Relaxed point defects in Hf3C2N (P-3m1)

Each is one defect in a periodic cell, named by the atoms that it adds and removes. Nearby atoms may have rearranged, and its site needn't be the most stable one. Unless it was free, the lattice is the bulk crystal's, which may come from another functional.

One interstitial Si atom (C24Hf36N12Si), relaxed in r2SCAN with the lattice free:
73
Lattice="-3.2764 -5.6749 8.0254 -6.5528 0 -8.0254 3.2764 -5.6749 -8.0254" pbc="T T T"
N -3.279 -5.704 -12.01
Hf -3.218 -7.528 -10.706
Hf -4.936 -4.739 -10.615
Hf -1.61 -4.731 -10.615
C -4.902 -6.6 -9.428
C -1.601 -6.611 -9.404
C -3.275 -3.775 -9.382
Hf -4.62 -8.341 -8.153
Hf -0.004 -5.672 -8.044
Hf -3.235 -5.625 -8.024
Hf -4.897 -2.885 -8.024
Hf -1.693 -2.815 -8.024
Si -6.551 -9.45 -7.267
C -5.003 -10.341 -6.658
C -6.553 -7.664 -6.658
C 1.732 -4.67 -6.658
C 0.026 -7.551 -6.646
C -3.231 -7.533 -6.637
C -4.914 -4.745 -6.645
C -1.615 -4.709 -6.645
C -6.551 -1.933 -6.637
C -3.296 -1.87 -6.645
Hf -3.245 -9.435 -5.391
Hf -4.894 -6.598 -5.396
Hf -1.616 -6.605 -5.388
Hf 1.638 -6.646 -5.391
Hf -6.555 -3.796 -5.388
Hf -3.275 -3.775 -5.387
Hf -0.021 -3.766 -5.396
Hf -4.91 -0.961 -5.396
Hf -6.551 -9.45 -4.894
N -3.282 -11.322 -4.018
N -4.879 -8.489 -3.984
N -1.629 -8.504 -4.015
N 1.636 -8.511 -4.015
N -6.564 -5.683 -4.018
N -3.267 -5.667 -4.039
N 0.022 -5.67 -4.018
N -4.917 -2.836 -4.039
N -1.64 -2.823 -4.039
N 1.61 -2.807 -3.984
Hf -3.329 -7.524 -2.681
Hf -4.912 -4.707 -2.654
Hf -1.649 -4.727 -2.654
Hf -3.263 -1.891 -2.654
Hf -0.001 -1.947 -2.681
Hf -1.644 -10.406 -2.64
Hf -6.556 -7.53 -2.589
Hf -0.004 -7.547 -2.64
Hf -8.177 -4.721 -2.64
C -3.291 -9.447 -1.402
C -8.184 -6.628 -1.402
C -4.932 -6.582 -1.379
C -1.652 -6.583 -1.411
C -6.518 -3.777 -1.411
C -3.275 -3.775 -1.4
C -0.015 -3.807 -1.379
C -1.655 -0.965 -1.411
C 0.002 -9.45 -1.241
Hf -1.925 -8.332 -0.128
Hf -0.004 -0.327 -0.128
Hf -6.544 -5.669 -0.019
Hf 0 -5.659 -0.019
Hf -3.314 -5.621 -0.015
Hf -1.656 -2.886 -0.015
Hf -4.854 -2.818 -0.015
C -3.318 -7.533 1.388
C -4.931 -4.703 1.379
C -1.643 -4.745 1.379
Hf -4.929 -6.598 2.637
Hf -1.665 -6.594 2.634
Hf -3.275 -3.775 2.637
N -3.279 -5.66 4.011
